Relaxed point defects in Ga2MgSnN4 (Pmn21)

Each is one defect in a periodic cell, named by the atoms that it adds and removes. Nearby atoms may have rearranged, and its site needn't be the most stable one. Unless it was free, the lattice is the bulk crystal's, which may come from another functional.

N in place of one Ga atom (Ga15Mg8N33Sn8, charge -3, atomic moments summing to 0.7 μB), loosely relaxed in r2SCAN:
64
Lattice="6.5926 5.728 -5.3276 6.5926 -5.728 -5.3276 -6.5926 5.728 -5.3276" pbc="T T T"
N 6.586 4.658 -13.891
Ga 4.913 3.763 -13.314
Ga 8.235 3.766 -13.3
Mg 3.252 6.573 -13.199
N 1.575 4.75 -11.923
N 4.881 3.703 -11.353
N 1.67 9.421 -11.378
N 3.507 0.887 -11.278
N 6.645 1.041 -11.286
N 9.816 1.043 -11.315
N 8.23 3.741 -11.344
N 3.375 6.693 -11.105
Mg 6.546 4.743 -10.707
Ga 1.681 7.592 -10.657
Ga 4.983 1.866 -10.633
Ga 8.229 1.919 -10.624
Mg 0.098 4.498 -10.608
Sn 3.126 4.571 -10.642
N 1.54 2.852 -9.929
N 6.486 -1.03 -8.769
N 1.722 2.139 -8.774
N 9.969 -1.054 -8.732
N -1.707 1.942 -8.705
N 5.064 1.93 -8.674
N 8.256 1.917 -8.664
N -1.686 7.69 -8.713
N 1.634 7.698 -8.702
N 3.271 -1.055 -8.573
N 6.634 4.716 -8.617
N -0.008 4.715 -8.496
N 3.357 4.719 -8.519
Ga 8.226 -1.895 -8.187
Sn 0.014 0.968 -8.13
Mg 3.343 0.997 -8.123
Mg 3.331 6.733 -8.084
Ga 4.953 -1.957 -8.021
Ga -1.677 3.745 -7.982
Ga 8.242 3.746 -8.006
Ga 5.011 3.751 -8.02
Sn -0.029 6.716 -8.022
Sn 6.684 0.81 -7.863
Ga 1.695 3.912 -7.89
Mg -3.309 6.702 -7.937
N 4.937 -1.994 -6.053
N -1.656 3.673 -6.055
N 4.949 3.682 -6.084
N 0.033 1.01 -6.001
N 3.266 0.999 -5.99
N 1.678 3.753 -5.977
N 6.318 -4.913 -5.888
N 6.528 1.024 -5.802
Mg -0.041 4.76 -5.46
Sn 3.298 -0.972 -5.359
Sn 3.379 4.801 -5.43
Ga 4.887 -3.826 -5.347
Ga -1.605 1.89 -5.318
Ga 1.636 1.908 -5.334
Ga 4.901 1.921 -5.336
Mg 6.593 4.646 -5.338
Sn -3.283 4.734 -5.347
N -1.579 1.968 -3.368
N 1.646 1.958 -3.375
N 3.294 -1.045 -3.28
Sn 0.02 0.953 -2.54

N in place of one Sn atom (Ga16Mg8N33Sn7, charge +1), loosely relaxed in r2SCAN:
64
Lattice="6.5926 5.728 -5.3276 6.5926 -5.728 -5.3276 -6.5926 5.728 -5.3276" pbc="T T T"
N 6.586 4.609 -13.813
Ga 4.976 3.767 -13.34
Ga 8.196 3.769 -13.342
Mg 3.411 6.67 -13.345
N 4.877 3.709 -11.37
N 8.295 3.71 -11.371
N 1.619 9.467 -11.388
N 1.615 3.706 -11.348
N 3.289 6.717 -11.28
N 6.584 1.048 -11.235
N 3.202 1.028 -11.147
N 9.966 1.028 -11.149
Mg 6.586 4.697 -10.994
Sn 3.269 4.734 -10.677
Ga 1.636 7.656 -10.662
Ga 1.516 1.911 -10.636
Ga 4.913 1.932 -10.626
Ga 8.256 1.933 -10.628
Mg -0.007 10.44 -10.52
N 6.585 4.7 -8.754
N 4.892 1.938 -8.677
N 8.279 1.939 -8.678
N -1.704 7.645 -8.709
N 1.69 7.646 -8.709
N 3.293 -1.066 -8.564
N 9.88 -1.066 -8.564
N 6.587 -1.027 -8.559
N 3.275 4.659 -8.588
N -0.005 4.769 -8.584
N -1.213 1.95 -8.5
N 1.199 1.947 -8.501
Ga 4.949 -1.967 -8.004
Ga 8.226 -1.968 -8.005
Mg 3.169 0.941 -8.017
Sn 6.586 0.96 -7.989
Ga 4.958 3.767 -8.02
Ga 8.213 3.769 -8.021
Mg 3.332 6.707 -7.988
Sn -0.006 6.765 -7.997
N -0.006 1.732 -7.863
Ga -1.623 3.926 -7.937
Ga 1.612 3.928 -7.938
N -0.006 1.419 -6.542
N 4.96 3.738 -6.059
N 6.585 -4.779 -5.971
N 4.964 -2.022 -6.02
N 3.291 0.989 -5.953
N -1.677 3.82 -6.022
N 1.665 3.82 -6.023
N 6.587 1.02 -5.917
Mg 6.586 -0.97 -5.355
Ga -1.731 1.995 -5.426
Ga 1.718 1.996 -5.428
Ga 5.059 -3.818 -5.314
Sn 3.309 -0.994 -5.348
Ga 4.944 1.927 -5.334
Sn -3.365 4.752 -5.3
Mg -0.006 4.775 -5.307
Sn 3.352 4.753 -5.3
N -1.615 1.947 -3.473
N 1.602 1.946 -3.475
N 3.306 -1.069 -3.259
Sn -0.006 0.909 -2.724
Mg 3.247 0.979 -2.659

N in place of one Sn atom (Ga16Mg8N33Sn7, charge -1), loosely relaxed in r2SCAN:
64
Lattice="6.5926 5.728 -5.3276 6.5926 -5.728 -5.3276 -6.5926 5.728 -5.3276" pbc="T T T"
N 6.586 4.584 -13.955
Ga 8.167 3.8 -13.351
Mg 3.463 6.719 -13.35
Ga 5.004 3.801 -13.35
N 4.904 3.696 -11.374
N 8.269 3.696 -11.375
N 1.631 3.771 -11.353
N 1.653 9.447 -11.367
N 3.315 6.733 -11.278
N 3.243 1 -11.18
N 6.585 1.021 -11.226
N 9.93 0.999 -11.183
Ga 1.513 1.904 -10.829
Mg 6.587 4.704 -10.795
Sn 3.304 4.752 -10.68
Ga 4.914 1.922 -10.628
Ga 8.259 1.921 -10.633
Ga 1.656 7.646 -10.65
Mg -0.006 10.481 -10.644
N -1.188 1.999 -8.821
N 1.169 2.012 -8.821
N 4.873 1.92 -8.675
N 8.299 1.919 -8.678
N -1.699 7.649 -8.703
N 1.684 7.646 -8.704
N 3.261 -1.005 -8.561
N 6.586 -1.012 -8.582
N 9.912 -1.004 -8.562
N 6.585 4.572 -8.619
N 3.282 4.657 -8.588
N -0.007 4.788 -8.563
N -0.012 2.001 -8.207
Ga 4.919 -1.916 -7.979
Ga 8.252 -1.914 -7.981
Mg 3.118 0.99 -8.021
Sn 6.587 0.965 -8
Ga 4.95 3.744 -7.983
Ga 8.22 3.742 -7.984
Mg -3.313 6.701 -7.963
Mg 3.3 6.699 -7.965
Sn -0.008 6.777 -7.988
Ga -1.628 3.908 -7.945
Ga 1.615 3.907 -7.948
N 6.587 -4.775 -6.193
N 4.949 -1.958 -6.023
N 4.927 3.721 -6.039
N -1.67 3.754 -6.038
N 1.656 3.754 -6.04
N 3.267 1.005 -5.949
N 6.586 1.031 -5.923
Ga 5.067 -3.827 -5.502
Sn 3.275 -0.977 -5.35
Mg 6.586 -0.958 -5.336
N -0.006 0.973 -5.326
Ga -1.641 1.931 -5.307
Ga 1.63 1.931 -5.307
Ga 4.924 1.92 -5.321
Sn -3.332 4.734 -5.3
Mg -0.006 4.731 -5.33
Sn 3.318 4.735 -5.3
N 3.296 -1.07 -3.259
N -1.738 2.032 -3.332
N 1.725 2.033 -3.332
Sn -0.006 0.926 -3.026

N in place of one Sn atom (Ga16Mg8N33Sn7, charge -3), loosely relaxed in r2SCAN:
64
Lattice="6.5926 5.728 -5.3276 6.5926 -5.728 -5.3276 -6.5926 5.728 -5.3276" pbc="T T T"
N 6.586 4.515 -13.977
Ga 4.997 3.789 -13.361
Ga 8.176 3.789 -13.362
Mg 3.543 6.742 -13.393
N 4.905 3.709 -11.382
N 8.266 3.709 -11.383
N 1.64 3.786 -11.362
N 1.654 9.457 -11.37
N 3.324 6.747 -11.297
N 3.256 1.01 -11.195
N 6.585 1.044 -11.216
N 9.913 1.01 -11.198
Mg 6.586 4.722 -10.793
Ga 1.517 1.922 -10.727
Sn 3.307 4.77 -10.67
Ga 1.664 7.651 -10.66
Ga 4.909 1.931 -10.63
Ga 8.263 1.931 -10.633
Mg -0.007 4.759 -10.647
Mg -0.007 10.5 -10.645
N -1.254 2.041 -8.769
N 1.236 2.029 -8.763
N 4.866 1.926 -8.673
N 8.306 1.926 -8.675
N -1.702 7.643 -8.711
N 1.69 7.645 -8.713
N 3.261 -1.003 -8.576
N 6.585 -1.005 -8.594
N 9.911 -1.002 -8.576
N 6.587 4.576 -8.608
N 3.309 4.686 -8.581
N -0.004 4.804 -8.565
N -0.017 1.602 -8.17
Mg 3.037 1.011 -8.063
Ga 4.912 -1.906 -7.979
Ga 8.259 -1.905 -7.978
Sn 6.586 0.971 -8.007
Ga -1.604 3.817 -8.013
Ga 1.592 3.81 -8.013
Ga 4.945 3.758 -7.988
Ga 8.23 3.758 -7.99
Mg -3.32 6.701 -7.96
Mg 3.307 6.7 -7.963
Sn -0.005 6.766 -7.989
N 6.586 -4.743 -6.152
N -1.663 3.759 -6.053
N 1.65 3.757 -6.051
N 4.938 -1.942 -6.036
N 3.257 1.019 -5.968
N 4.926 3.729 -6.041
N 6.586 1.035 -5.929
Ga 5.061 -3.807 -5.403
Mg -0.006 4.738 -5.358
Sn 3.272 -0.958 -5.342
Ga -1.633 1.946 -5.31
Ga 1.623 1.947 -5.306
Ga 4.916 1.923 -5.331
Sn -3.317 4.745 -5.319
Sn 3.303 4.746 -5.319
N -0.005 0.978 -5.249
N 3.272 -1.039 -3.254
N -1.745 2.049 -3.332
N 1.732 2.05 -3.329
Sn -0.006 0.944 -3

N in place of one Sn atom (Ga16Mg8N33Sn7, charge +2, atomic moments summing to 0.7 μB), loosely relaxed in r2SCAN:
64
Lattice="6.5926 5.728 -5.3276 6.5926 -5.728 -5.3276 -6.5926 5.728 -5.3276" pbc="T T T"
N 6.586 4.45 -13.964
Ga 4.901 3.755 -13.302
Ga 8.271 3.754 -13.303
Mg 3.386 6.689 -13.338
N 1.622 3.707 -11.353
N 4.902 3.744 -11.361
N 8.27 3.745 -11.362
N 1.647 9.465 -11.388
N 3.28 6.722 -11.273
N 3.215 1.037 -11.159
N 9.955 1.038 -11.159
N 6.586 1.052 -11.235
Mg 6.586 4.672 -10.78
Sn 3.259 4.746 -10.671
Ga 1.636 7.66 -10.664
Ga 1.528 1.916 -10.644
Ga 4.919 1.938 -10.63
Ga 8.251 1.939 -10.632
N 4.898 1.953 -8.686
N 8.274 1.953 -8.686
N 6.586 4.706 -8.673
N -1.681 7.676 -8.703
N 1.668 7.675 -8.704
N 3.295 -1.046 -8.565
N 6.586 -1.016 -8.556
N 9.878 -1.045 -8.565
N 3.263 4.661 -8.588
N -0.006 4.758 -8.597
N -1.216 1.915 -8.503
N 1.202 1.916 -8.504
Ga 4.954 -1.959 -8.005
Ga 8.22 -1.958 -8.007
Mg 3.193 0.961 -8.01
Sn 6.586 0.973 -7.99
Ga 4.937 3.769 -8.008
Ga 8.235 3.769 -8.009
Sn -0.007 6.744 -7.989
Mg 3.326 6.711 -7.995
N -0.006 1.673 -7.873
Ga -1.617 3.915 -7.939
Ga 1.604 3.915 -7.939
N -0.007 1.358 -6.544
N 4.933 3.737 -6.06
N 6.585 -4.758 -5.97
N 4.957 -2.021 -6.024
N -1.667 3.81 -6.026
N 1.654 3.811 -6.027
N 3.3 0.995 -5.945
N 6.586 1.031 -5.915
Mg 6.586 -0.969 -5.37
Ga -1.732 1.988 -5.429
Ga 1.72 1.99 -5.43
Mg 6.586 4.716 -5.357
Ga 5.049 -3.814 -5.316
Sn 3.32 -0.982 -5.343
Ga 4.944 1.933 -5.335
Sn -3.346 4.763 -5.308
Mg -0.007 4.774 -5.303
Sn 3.333 4.763 -5.308
N -1.621 1.954 -3.475
N 1.609 1.954 -3.476
N 3.317 -1.067 -3.26
Sn -0.006 0.94 -2.718
Mg 3.253 0.983 -2.668

N in place of one Sn atom (Ga16Mg8N33Sn7, charge -2, atomic moments summing to 0.7 μB), loosely relaxed in r2SCAN:
64
Lattice="6.5926 5.728 -5.3276 6.5926 -5.728 -5.3276 -6.5926 5.728 -5.3276" pbc="T T T"
N 6.586 4.6 -13.95
Ga 5.005 3.802 -13.359
Ga 8.167 3.801 -13.361
Mg 3.522 6.725 -13.381
N 4.906 3.703 -11.38
N 8.265 3.702 -11.381
N 1.637 3.785 -11.359
N 1.652 9.454 -11.367
N 3.319 6.74 -11.286
N 3.245 1.007 -11.189
N 6.586 1.032 -11.222
N 9.928 1.006 -11.19
Ga 1.512 1.923 -10.763
Mg 6.586 4.714 -10.789
Sn 3.309 4.762 -10.677
Ga 1.659 7.648 -10.659
Ga 4.908 1.926 -10.631
Ga 8.265 1.925 -10.633
Mg -0.006 10.499 -10.644
N -1.259 2.035 -8.788
N 1.244 2.036 -8.788
N 4.867 1.922 -8.677
N 8.305 1.921 -8.678
N -1.69 7.655 -8.707
N 1.676 7.654 -8.708
N 3.262 -1.009 -8.575
N 6.584 -1.009 -8.591
N 9.91 -1.009 -8.574
N 6.587 4.575 -8.605
N 3.288 4.668 -8.585
N -0.006 4.796 -8.57
Mg 3.058 0.997 -8.054
N -0.004 1.758 -8.139
Ga 4.913 -1.912 -7.978
Ga 8.257 -1.91 -7.979
Sn 6.586 0.968 -8.007
Ga 8.228 3.75 -7.987
Ga -1.608 3.827 -8.001
Ga 1.595 3.827 -8.001
Ga 4.946 3.751 -7.987
Mg -3.311 6.7 -7.963
Mg 3.297 6.699 -7.964
Sn -0.007 6.762 -7.988
N 6.586 -4.749 -6.162
N -1.665 3.75 -6.057
N 1.652 3.749 -6.056
N 4.941 -1.944 -6.031
N 3.26 1.012 -5.958
N 4.927 3.727 -6.039
N 6.585 1.034 -5.928
Ga 5.067 -3.806 -5.435
Mg -0.007 4.728 -5.353
Sn 3.27 -0.967 -5.35
Mg 6.585 -0.962 -5.33
N -0.006 0.973 -5.266
Ga -1.636 1.938 -5.304
Ga 1.623 1.938 -5.303
Ga 4.918 1.922 -5.331
Sn -3.319 4.738 -5.315
Sn 3.306 4.738 -5.314
N 3.292 -1.059 -3.258
N -1.748 2.04 -3.328
N 1.735 2.042 -3.327
Sn -0.006 0.942 -3.011

Mg in place of one N atom (Ga16Mg9N31Sn8, charge +1, atomic moments summing to 1.2 μB), relaxed in r2SCAN:
64
Lattice="6.5926 5.728 -5.3276 6.5926 -5.728 -5.3276 -6.5926 5.728 -5.3276" pbc="T T T"
N 6.592 4.797 -13.933
Ga 4.982 3.873 -13.319
Ga 8.203 3.872 -13.319
N 1.674 3.796 -11.384
N 1.631 9.516 -11.367
N 3.216 0.978 -11.309
N 9.968 0.979 -11.31
N 5.03 3.797 -11.315
N 8.154 3.799 -11.315
N 3.183 6.78 -11.287
N 6.592 1.113 -11.226
Mg 6.592 5.358 -10.93
Ga 4.768 1.87 -10.785
Ga 8.416 1.871 -10.785
Ga 1.606 1.982 -10.698
Sn 3.311 4.811 -10.68
Ga 1.608 7.714 -10.637
Mg 6.591 3.144 -9.893
N -1.651 2.054 -8.773
N 1.651 2.053 -8.774
N 5.03 2.085 -8.797
N 8.155 2.085 -8.797
N 6.592 4.772 -8.665
N -1.636 7.78 -8.682
N 1.635 7.779 -8.682
N 3.283 -0.96 -8.569
N 6.592 -0.976 -8.6
N 9.901 -0.96 -8.57
N 0 4.778 -8.574
N 3.284 4.761 -8.601
Mg 3.298 6.76 -8.065
Ga 4.931 -1.881 -7.996
Ga 8.253 -1.881 -7.996
Sn 6.592 0.963 -7.963
Mg 3.306 1.078 -8.049
Mg 9.879 1.079 -8.049
Ga -1.647 3.836 -8.02
Ga 1.646 3.836 -8.02
Ga 4.885 3.889 -7.953
Ga 8.299 3.889 -7.953
Sn 0 6.751 -8
Sn -0.001 1.091 -7.929
N 4.917 -1.931 -6.056
N -1.661 3.751 -6.059
N 1.661 3.751 -6.06
N 6.592 -4.654 -6.005
N 3.409 1.052 -5.959
N 4.96 3.787 -6.039
N 6.592 1.053 -5.905
Ga 4.986 -3.745 -5.37
Sn 3.281 -0.917 -5.351
Ga -1.719 1.915 -5.361
Ga 1.718 1.916 -5.362
Mg 0 4.745 -5.366
Mg 6.592 4.827 -5.354
Mg 6.592 -0.966 -5.341
Ga 4.984 1.986 -5.309
Sn -3.302 4.741 -5.316
Sn 3.302 4.742 -5.316
N -1.671 2.056 -3.391
N 1.669 2.056 -3.392
N 3.307 -0.967 -3.272
Sn 0 1.054 -2.754
Mg 3.293 1.032 -2.737

Mg in place of one N atom (Ga16Mg9N31Sn8, charge +3), loosely relaxed in r2SCAN:
64
Lattice="6.5926 5.728 -5.3276 6.5926 -5.728 -5.3276 -6.5926 5.728 -5.3276" pbc="T T T"
N 6.591 4.829 -13.843
Ga 4.957 3.857 -13.312
Ga 8.226 3.858 -13.314
N 1.664 3.777 -11.397
N 1.628 9.512 -11.374
N 3.196 1.001 -11.313
N 9.987 1.003 -11.314
N 5.016 3.788 -11.313
N 8.172 3.789 -11.315
N 3.255 6.764 -11.287
N 6.591 1.131 -11.238
Mg 6.594 5.187 -10.983
Ga 4.764 1.865 -10.791
Ga 8.418 1.865 -10.789
Ga 1.599 1.983 -10.671
Sn 3.294 4.777 -10.677
Ga 1.614 7.713 -10.646
Mg 0 10.533 -10.633
Mg 6.593 3.081 -9.857
N 5.029 2.075 -8.793
N 8.158 2.073 -8.791
N -1.646 2.051 -8.726
N 1.645 2.051 -8.725
N 6.592 4.781 -8.721
N -1.643 7.781 -8.697
N 1.642 7.781 -8.697
N 3.295 -0.973 -8.575
N 6.592 -0.992 -8.609
N 9.89 -0.974 -8.574
N -0.001 4.781 -8.581
N 3.283 4.759 -8.606
Mg 3.322 1.066 -8.06
Mg 9.864 1.065 -8.057
Mg 3.304 6.757 -8.073
Ga 4.944 -1.892 -8.012
Ga 8.24 -1.892 -8.012
Sn 6.593 0.943 -7.962
Ga -1.645 3.863 -8.024
Ga 1.644 3.863 -8.024
Ga 4.88 3.881 -7.961
Ga 8.305 3.88 -7.962
Sn -0.001 6.758 -8.012
Sn -0.001 1.114 -7.927
N 4.926 -1.95 -6.069
N -1.667 3.815 -6.066
N 1.666 3.815 -6.066
N 6.591 -4.672 -5.963
N 3.337 1.038 -5.961
N 4.964 3.785 -6.045
N 6.592 1.045 -5.906
Mg -0.001 4.795 -5.367
Ga 4.992 -3.745 -5.343
Mg 6.592 -0.972 -5.347
Sn 3.298 -0.947 -5.349
Ga 4.978 1.986 -5.319
Ga -1.831 2.069 -5.342
Ga 1.834 2.072 -5.34
Sn -3.334 4.782 -5.32
Sn 3.333 4.783 -5.319
N -1.629 2.018 -3.441
N 1.628 2.018 -3.441
N 3.309 -0.969 -3.279
Sn -0.001 1.014 -2.694
Mg 3.287 1.028 -2.745

Mg in place of one N atom (Ga16Mg9N31Sn8, charge +5), loosely relaxed in r2SCAN:
64
Lattice="6.5926 5.728 -5.3276 6.5926 -5.728 -5.3276 -6.5926 5.728 -5.3276" pbc="T T T"
N 6.592 4.799 -13.753
Ga 4.849 3.787 -13.344
Ga 8.335 3.787 -13.344
Mg 6.592 4.985 -11.676
N 1.682 3.832 -11.393
N 3.257 1.018 -11.318
N 9.928 1.019 -11.319
N 5.004 3.776 -11.332
N 8.18 3.776 -11.333
N 3.29 6.754 -11.259
N 1.685 9.48 -11.32
N 6.592 1.092 -11.236
Ga 4.839 1.856 -10.749
Ga 8.345 1.855 -10.749
Ga 1.736 2.058 -10.749
Sn 3.325 4.784 -10.63
Ga 1.603 7.679 -10.638
Mg 6.592 3.296 -9.814
N -1.731 2.079 -8.764
N 1.731 2.079 -8.763
N 5.03 2.099 -8.781
N 8.154 2.098 -8.782
Sn -0.001 1.088 -8.75
N -1.642 7.741 -8.702
N 1.641 7.741 -8.702
N 3.314 -0.957 -8.576
N 6.592 -0.967 -8.603
N 9.87 -0.958 -8.576
N 3.282 4.747 -8.57
N 0 4.754 -8.567
N 6.592 4.759 -8.452
Ga 4.966 -1.845 -7.994
Ga 8.219 -1.845 -7.993
Sn 6.592 0.977 -7.98
Mg 3.34 1.067 -8.025
Mg 9.844 1.066 -8.026
Ga -1.639 3.859 -7.996
Ga 1.638 3.86 -7.996
Sn 0 6.73 -7.995
Mg 3.285 6.728 -8.047
Ga 4.858 3.862 -7.9
Ga 8.326 3.861 -7.901
N 4.91 -1.896 -6.065
N -1.658 3.791 -6.039
N 1.657 3.791 -6.039
N 4.907 3.752 -5.991
N 3.302 1.026 -5.931
N 6.592 1.046 -5.919
N 6.593 -4.648 -5.796
Ga 4.857 -3.67 -5.422
Mg 6.592 4.683 -5.43
Mg 6.592 -0.957 -5.335
Sn 3.267 -0.946 -5.302
Ga 4.989 1.951 -5.31
Sn -3.313 4.819 -5.313
Mg 0 4.777 -5.349
Sn 3.313 4.82 -5.314
Ga -2 2.163 -5.192
Ga 1.999 2.163 -5.192
N -1.632 2.028 -3.348
N 1.631 2.028 -3.348
N 3.31 -0.982 -3.241
Mg 3.306 0.999 -2.719
Sn -0.001 1 -2.645

Mg in place of one N atom (Ga16Mg9N31Sn8, charge -1), loosely relaxed in r2SCAN:
64
Lattice="6.5926 5.728 -5.3276 6.5926 -5.728 -5.3276 -6.5926 5.728 -5.3276" pbc="T T T"
N 6.592 4.765 -14
Ga 4.999 3.874 -13.327
Ga 8.185 3.874 -13.327
N 1.694 3.836 -11.357
N 1.628 9.525 -11.358
N 3.222 0.96 -11.306
N 9.963 0.961 -11.306
N 5.031 3.765 -11.326
N 8.153 3.767 -11.325
N 3.112 6.806 -11.303
N 6.593 1.084 -11.211
Mg 6.59 5.445 -10.899
Ga 4.765 1.858 -10.779
Ga 8.42 1.858 -10.779
Ga 1.602 1.996 -10.731
Sn 3.356 4.858 -10.679
Ga 1.59 7.723 -10.629
Mg 6.592 3.165 -9.918
N -1.645 2.055 -8.816
N 1.645 2.054 -8.817
N 5.027 2.084 -8.799
N 8.157 2.084 -8.799
N -1.63 7.768 -8.672
N 1.629 7.769 -8.672
N 6.592 -0.966 -8.58
N 3.265 -0.943 -8.567
N 9.919 -0.943 -8.567
N 6.592 4.738 -8.625
N 0 4.773 -8.564
N 3.287 4.761 -8.593
Mg 3.297 6.761 -8.052
Ga 4.91 -1.856 -7.964
Ga 8.275 -1.857 -7.964
Sn 6.592 0.975 -7.956
Mg 3.283 1.09 -8.046
Mg 9.901 1.091 -8.046
Ga -1.648 3.811 -8.02
Ga 1.648 3.812 -8.021
Sn -0.001 6.74 -7.984
Sn 0 1.063 -7.906
Ga 4.889 3.89 -7.945
Ga 8.295 3.89 -7.944
N 6.592 -4.623 -6.079
N -1.659 3.707 -6.057
N 1.66 3.708 -6.057
N 4.9 -1.892 -6.029
N 3.477 1.077 -5.973
N 4.964 3.796 -6.031
N 6.591 1.06 -5.899
Ga 4.991 -3.732 -5.403
Sn 3.238 -0.872 -5.35
Ga -1.685 1.798 -5.36
Ga 1.683 1.802 -5.362
Mg 0 4.693 -5.352
Mg 6.592 4.867 -5.4
Mg 6.593 -0.953 -5.327
Ga 5 1.995 -5.301
Sn -3.284 4.715 -5.312
Sn 3.284 4.716 -5.312
N 1.715 2.107 -3.351
N 3.305 -0.967 -3.264
N -1.718 2.109 -3.348
Sn -0.002 1.087 -2.869
Mg 3.293 1.033 -2.724

Mg in place of one N atom (Ga16Mg9N31Sn8, charge +2, atomic moments summing to 0.6 μB), loosely relaxed in r2SCAN:
64
Lattice="6.5926 5.728 -5.3276 6.5926 -5.728 -5.3276 -6.5926 5.728 -5.3276" pbc="T T T"
N 6.598 4.767 -13.944
Ga 4.974 3.861 -13.326
Ga 8.219 3.857 -13.331
N 1.67 3.798 -11.372
N 1.645 9.502 -11.377
N 3.206 0.995 -11.304
N 9.972 0.984 -11.321
N 5.034 3.804 -11.317
N 8.159 3.798 -11.323
N 3.294 6.776 -11.274
N 6.592 1.133 -11.235
Mg 6.608 5.281 -10.971
Ga 4.768 1.874 -10.787
Ga 8.419 1.87 -10.791
Ga 1.599 1.984 -10.683
Sn 3.311 4.79 -10.67
Ga 1.639 7.707 -10.645
Mg 6.592 3.116 -9.874
N -1.674 2.067 -8.785
N 5.022 2.076 -8.794
N 8.156 2.078 -8.797
N 1.628 2.041 -8.748
N 6.589 4.771 -8.68
N -1.64 7.771 -8.69
N 1.652 7.768 -8.696
N 3.294 -0.965 -8.574
N 6.597 -0.979 -8.605
N 9.899 -0.96 -8.567
N 3.278 4.75 -8.598
N 0.002 4.779 -8.574
Mg 9.878 1.077 -8.052
Mg 3.307 6.748 -8.071
Ga 4.942 -1.881 -8.005
Ga 8.251 -1.871 -7.984
Sn 6.589 0.957 -7.963
Sn -0.046 1.065 -7.993
Mg 3.295 1.075 -8.045
Ga -1.644 3.848 -8.032
Ga 1.636 3.835 -8.011
Ga 4.878 3.879 -7.955
Ga 8.306 3.882 -7.962
Sn 0.005 6.755 -8.011
N 4.921 -1.929 -6.068
N -1.654 3.801 -6.069
N 6.589 -4.667 -5.984
N 1.654 3.775 -6.05
N 4.949 3.773 -6.044
N 3.308 1.053 -5.942
N 6.597 1.054 -5.904
Ga 4.979 -3.742 -5.38
Mg 0.005 4.789 -5.369
Mg 6.593 4.795 -5.362
Mg 6.589 -0.965 -5.336
Sn 3.284 -0.932 -5.349
Ga -1.72 2.036 -5.328
Ga 1.703 2.003 -5.286
Ga 4.958 1.978 -5.314
Sn -3.316 4.767 -5.318
Sn 3.31 4.757 -5.314
N -1.643 2.036 -3.403
N 1.67 2.054 -3.355
N 3.307 -0.964 -3.276
Sn 0.015 1.033 -2.726
Mg 3.3 1.027 -2.728

Mg in place of one N atom (Ga16Mg9N31Sn8, charge +4, atomic moments summing to 0.5 μB), loosely relaxed in r2SCAN:
64
Lattice="6.5926 5.728 -5.3276 6.5926 -5.728 -5.3276 -6.5926 5.728 -5.3276" pbc="T T T"
N 6.592 4.825 -13.725
Ga 4.887 3.817 -13.316
Ga 8.297 3.817 -13.316
N 1.671 3.795 -11.393
Mg 6.592 5.068 -11.4
N 3.217 1.005 -11.311
N 9.967 1.005 -11.311
N 4.996 3.763 -11.323
N 8.188 3.763 -11.324
N 3.263 6.755 -11.28
N 1.636 9.505 -11.342
N 6.592 1.115 -11.231
Ga 4.792 1.852 -10.762
Ga 8.392 1.852 -10.762
Ga 1.634 2 -10.722
Sn 3.305 4.775 -10.652
Ga 1.603 7.699 -10.646
Mg 0 10.508 -10.642
Mg 6.592 3.172 -9.844
N -1.698 2.082 -8.755
N 1.697 2.082 -8.755
N 5.03 2.085 -8.783
N 8.154 2.085 -8.784
N -1.641 7.766 -8.703
N 1.64 7.766 -8.702
N 3.307 -0.966 -8.576
N 6.592 -0.983 -8.607
N 9.877 -0.966 -8.576
N 0 4.775 -8.573
N 3.292 4.761 -8.586
N 6.592 4.767 -8.627
Sn 0 1.157 -8.214
Mg 3.299 6.749 -8.058
Ga 4.957 -1.877 -8.004
Ga 8.227 -1.877 -8.004
Sn 6.592 0.956 -7.971
Mg 3.338 1.066 -8.046
Mg 9.846 1.066 -8.046
Ga -1.653 3.885 -8.011
Ga 1.652 3.885 -8.011
Sn 0 6.752 -7.999
Ga 4.888 3.881 -7.933
Ga 8.297 3.881 -7.933
N 4.92 -1.934 -6.066
N -1.666 3.802 -6.057
N 1.665 3.802 -6.058
N 3.328 1.027 -5.952
N 4.956 3.776 -6.014
N 6.592 -4.667 -5.928
N 6.592 1.041 -5.913
Ga 4.958 -3.728 -5.394
Mg -0.001 4.783 -5.359
Sn 3.286 -0.953 -5.325
Mg 6.592 -0.966 -5.343
Ga 4.989 1.971 -5.319
Ga -1.919 2.108 -5.275
Ga 1.919 2.108 -5.275
Sn -3.331 4.794 -5.318
Sn 3.33 4.794 -5.318
N -1.631 2.022 -3.407
N 1.63 2.022 -3.407
N 3.3 -0.967 -3.259
Sn 0 0.997 -2.693
Mg 3.293 1.021 -2.73
